Relaxed crystal structures

NiNb2O6 (P42/mnm), relaxed in r2SCAN+U:
{"group": "P4_2/mnm", "cell": {"a": 4.733, "c": 9.098}, "sites": [["Ni", "2a", 0, 0, 0], ["Nb", "4e", 0, 0, 0.3315], ["O", "4f", 0.3097, 0.3097, 0], ["O", "8j", 0.2976, 0.2976, 0.3262]]}

NiNb2O6 (P21/c), relaxed in r2SCAN+U:
{"group": "P2_1/n", "cell": {"a": 4.743, "b": 4.741, "c": 9.125, "beta": 89.65}, "sites": [["Ni", "2a", 0, 0, 0], ["Nb", "4e", -0.007, 0.0476, 0.3315], ["O", "4e", 0.31, 0.3089, 0.0013], ["O", "4e", 0.3012, 0.304, 0.3262], ["O", "4e", 0.2943, 0.2953, 0.6723]]}

NiNb2O6 (Pbcn), relaxed in r2SCAN+U:
{"group": "Pbcn", "cell": {"a": 14.085, "b": 5.701, "c": 5.021}, "sites": [["Ni", "4c", 0, 0.1546, 0.25], ["Nb", "8d", 0.1589, 0.3173, 0.7456], ["O", "8d", 0.0787, 0.1155, 0.9108], ["O", "8d", 0.0945, 0.3929, 0.4214], ["O", "8d", 0.2442, 0.3763, 0.0751]]}

NiV2O6 (P21/c), relaxed in r2SCAN:
{"group": "P2_1/n", "cell": {"a": 4.607, "b": 4.592, "c": 8.562, "beta": 89.5}, "sites": [["Ni", "2a", 0, 0, 0], ["V", "4e", -0.0003, 0.0749, 0.3314], ["O", "4e", 0.3206, 0.3019, -0.0036], ["O", "4e", 0.3021, 0.2984, 0.3251], ["O", "4e", 0.3088, 0.2886, 0.6787]]}

NiV2O6 (P21/c), relaxed in r2SCAN+U:
{"group": "P2_1/n", "cell": {"a": 4.624, "b": 4.607, "c": 8.601, "beta": 89.4}, "sites": [["Ni", "2a", 0, 0, 0], ["V", "4e", 0.0005, 0.0757, 0.3315], ["O", "4e", 0.3232, 0.3031, -0.0036], ["O", "4e", 0.3018, 0.2975, 0.3236], ["O", "4e", 0.3095, 0.288, 0.6807]]}

NiNbVO6 (C2/m), relaxed in r2SCAN:
{"group": "C2/m", "cell": {"a": 6.787, "b": 6.454, "c": 8.826, "beta": 90.59}, "sites": [["Ni", "2a", 0, 0, 0], ["Ni", "2d", 0, 0.5, 0.5], ["Nb", "4i", 0.4568, 0, 0.826], ["V", "4i", 0.0512, 0, 0.3316], ["O", "4g", 0, 0.3072, 0], ["O", "4i", 0.1873, 0, 0.8235], ["O", "4i", 0.1922, 0, 0.4893], ["O", "4i", 0.2022, 0, 0.1809], ["O", "8j", 0.0016, 0.2885, 0.33]]}

NiTaVO6 (C2/m), relaxed in r2SCAN:
{"group": "C2/m", "cell": {"a": 6.741, "b": 6.466, "c": 8.844, "beta": 90.65}, "sites": [["Ni", "2a", 0, 0, 0], ["Ni", "2d", 0, 0.5, 0.5], ["Ta", "4i", 0.4608, 0, 0.8257], ["V", "4i", 0.0498, 0, 0.3315], ["O", "4g", 0, 0.3076, 0], ["O", "4i", 0.1869, 0, 0.8221], ["O", "4i", 0.1911, 0, 0.4895], ["O", "4i", 0.2052, 0, 0.1817], ["O", "8j", 0.0031, 0.2888, 0.3301]]}

NiV2O6 (R3), relaxed in r2SCAN+U:
{"group": "R3", "cell": {"a": 4.966, "c": 13.505}, "sites": [["Ni", "3a", 0, 0, 0.287], ["V", "3a", 0, 0, 0], ["V", "3a", 0, 0, 0.5028], ["O", "9b", 0.0672, 0.3365, 0.0547], ["O", "9b", 0.6764, 0.9693, 0.5581]]}

Na2NiTiO4 (P2/m), relaxed in r2SCAN:
{"group": "P2/m", "cell": {"a": 5.183, "b": 3.012, "c": 5.595, "beta": 108.15}, "sites": [["Ti", "1a", 0, 0, 0], ["Ni", "1e", 0.5, 0.5, 0], ["Na", "1f", 0, 0.5, 0.5], ["Na", "1g", 0.5, 0, 0.5], ["O", "2m", 0.2483, 0, 0.8006], ["O", "2n", 0.7817, 0.5, 0.796]]}

Na2NiTiO4 (P2/c), relaxed in r2SCAN+U:
{"group": "P2/c", "cell": {"a": 5.611, "b": 6.04, "c": 5.188, "beta": 107.96}, "sites": [["Ti", "2e", 0, 0.1413, 0.25], ["Ni", "2e", 0, 0.6274, 0.25], ["Na", "2f", 0.5, 0.3823, 0.25], ["Na", "2f", 0.5, 0.872, 0.25], ["O", "4g", 0.8002, 0.1126, 0.505], ["O", "4g", 0.7937, 0.6371, 0.5254]]}

Na2NiTiO4 (C2/c), relaxed in r2SCAN+U:
{"group": "C2/c", "cell": {"a": 11.216, "b": 6.045, "c": 5.185, "beta": 108.16}, "sites": [["Ti", "4e", 0, 0.1422, 0.25], ["Ni", "4e", 0, 0.6275, 0.25], ["Na", "8f", 0.2477, 0.3772, 0.2355], ["O", "8f", 0.8999, 0.1124, 0.5042], ["O", "8f", 0.8966, 0.6377, 0.5247]]}

Na2NiTiO4 (Pbcm), relaxed in r2SCAN+U:
{"group": "Pbcm", "cell": {"a": 6.028, "b": 5.177, "c": 10.766}, "sites": [["Ti", "4c", 0.1425, 0.25, 0], ["Ni", "4c", 0.6275, 0.25, 0], ["Na", "4d", 0.1277, 0.9052, 0.25], ["Na", "4d", 0.6192, 0.9291, 0.25], ["O", "8e", 0.1125, 0.5713, 0.0992], ["O", "8e", 0.6368, 0.5947, 0.1026]]}
